Relaxed point defects in GeSiO4 (I-4)

Each is one defect in a periodic cell, named by the atoms that it adds and removes. Nearby atoms may have rearranged, and its site needn't be the most stable one. Unless it was free, the lattice is the bulk crystal's, which may come from another functional.

One interstitial H atom (Ge8HO32Si8, charge +1), loosely relaxed in r2SCAN:
49
Lattice="-9.928 0 0 0 -9.928 0 -4.964 -4.964 7.4371" pbc="T T T"
Ge -4.968 -9.94 0.025
Ge -4.945 -4.958 0.001
O -9.261 -8.637 0.93
H -8.294 -8.62 0.869
O -0.651 -6.258 0.923
O -4.279 -8.635 0.968
O -5.608 -6.276 0.951
O -4.284 -3.665 0.977
O -9.269 -3.645 0.96
O -5.63 -1.308 0.991
O -0.705 -1.293 1.016
Si -4.944 -7.447 1.85
Si -9.955 -7.35 1.903
Si -9.929 -2.493 1.888
Si -4.956 -2.495 1.875
O -8.744 -11.717 2.738
O -11.101 -8.107 2.724
O -6.163 -8.11 2.712
O -8.683 -6.807 2.697
O -3.779 -11.755 2.771
O -3.777 -6.796 2.77
O -11.099 -3.167 2.778
O -6.144 -3.157 2.762
Ge -7.438 -12.383 3.705
Ge -12.415 -7.473 3.734
Ge -7.404 -7.431 3.748
Ge -12.411 -2.498 3.731
O -11.725 -11.147 4.711
O -6.771 -11.08 4.663
O -3.13 -8.79 4.676
O -8.111 -8.725 4.678
O -11.732 -6.174 4.7
O -6.777 -6.101 4.691
O -3.144 -3.803 4.703
O -8.13 -3.744 4.676
Si -12.383 -9.955 5.588
Si -7.44 -9.913 5.568
Si -12.4 -4.986 5.573
Si -7.492 -4.928 5.563
O -6.25 -9.233 6.443
O -8.665 -5.617 6.44
O -6.315 -14.192 6.5
O -13.568 -10.61 6.492
O -8.603 -10.581 6.471
O -11.211 -9.267 6.467
O -13.596 -5.647 6.479
O -11.295 -14.243 6.558
Ge -5.049 -5.084 7.35
Ge -4.95 -9.893 7.402

One interstitial H atom (Ge8HO32Si8, charge -1), relaxed in r2SCAN:
49
Lattice="-9.928 0 0 0 -9.928 0 -4.964 -4.964 7.4371" pbc="T T T"
Ge -9.927 -0.118 0.022
Ge -0.4 -4.746 0.26
O -4.224 -8.59 0.793
O -0.7 -6.481 0.764
O -5.489 -6.202 0.859
O -4.259 -3.583 0.929
O -9.215 -8.752 0.956
O -5.562 -1.235 1.012
H -1.665 -4.313 1.057
O -10.621 -1.326 1.084
O -9.231 -3.624 1.222
Si -9.912 -7.501 1.742
Si -4.857 -7.412 1.721
Si -4.917 -2.449 1.876
Si -9.903 -2.43 2.052
O -6.074 -8.066 2.569
O -8.717 -6.764 2.577
O -3.673 -6.829 2.654
O -6.116 -3.135 2.724
O -3.754 -11.747 2.815
O -11.008 -8.168 2.772
O -8.698 -11.611 2.858
O -11.013 -2.966 3.109
Ge -7.415 -7.453 3.518
Ge -7.398 -12.399 3.725
Ge -12.347 -7.506 3.684
Ge -12.462 -12.36 3.919
O -8.079 -8.82 4.378
O -11.748 -6.158 4.643
O -6.794 -6.187 4.566
O -6.692 -11.145 4.704
O -3.166 -8.728 4.681
O -8.057 -3.804 4.66
O -3.221 -3.838 4.726
O -11.975 -11.119 5.033
Si -7.354 -9.84 5.424
Si -7.436 -5.037 5.508
Si -12.447 -5.033 5.573
Si -12.604 -9.816 5.802
O -6.153 -9.087 6.148
O -8.575 -10.409 6.355
O -8.661 -5.69 6.361
O -11.284 -9.14 6.524
O -13.598 -5.749 6.469
O -6.264 -4.458 6.461
O -11.27 -4.351 6.461
O -13.788 -10.262 6.748
Ge -9.888 -9.81 7.341
Ge -9.907 -4.971 7.369

One interstitial H atom (Ge8HO32Si8, atomic moments summing to 0.8 μB), loosely relaxed in r2SCAN:
49
Lattice="-9.928 0 0 0 -9.928 0 -4.964 -4.964 7.4371" pbc="T T T"
Ge -5.069 -0.067 0.011
Ge -9.998 -0.171 0.239
O -5.596 -6.294 0.831
H -7.946 -8.012 0.938
O -4.335 -3.715 0.918
O -0.861 -1.638 0.947
O -4.432 -8.698 1.002
O -8.905 -8.14 0.995
O -0.664 -6.109 0.976
O -9.156 -3.73 0.958
O -5.656 -1.374 1.013
Si -5.001 -7.43 1.824
Si -9.829 -7.15 1.943
Si -9.961 -2.663 1.886
Si -4.97 -2.566 1.869
O -10.991 -8.012 2.677
O -6.28 -7.914 2.703
O -3.778 -6.829 2.7
O -3.739 -1.958 2.731
O -11.06 -3.414 2.832
O -6.152 -3.21 2.78
O -8.813 -1.903 2.757
O -8.797 -6.457 2.984
Ge -2.454 -7.504 3.64
Ge -7.45 -12.399 3.708
Ge -12.398 -2.678 3.707
Ge -7.457 -7.242 3.826
O -6.776 -10.988 4.507
O -3.076 -8.918 4.464
O -11.716 -11.293 4.655
O -8.106 -8.624 4.687
O -11.827 -6.268 4.748
O -3.222 -3.921 4.68
O -6.717 -6.02 4.823
O -8.05 -3.662 4.837
Si -12.365 -10.04 5.448
Si -7.399 -9.853 5.481
Si -12.57 -5.109 5.623
Si -7.443 -4.873 5.732
O -11.181 -9.325 6.3
O -6.181 -9.219 6.345
O -13.553 -10.621 6.392
O -8.541 -10.561 6.393
O -13.793 -5.758 6.446
O -8.728 -5.598 6.434
O -11.436 -4.423 6.585
O -6.345 -14.236 6.762
Ge -9.895 -9.946 7.315
Ge -4.906 -9.888 7.335
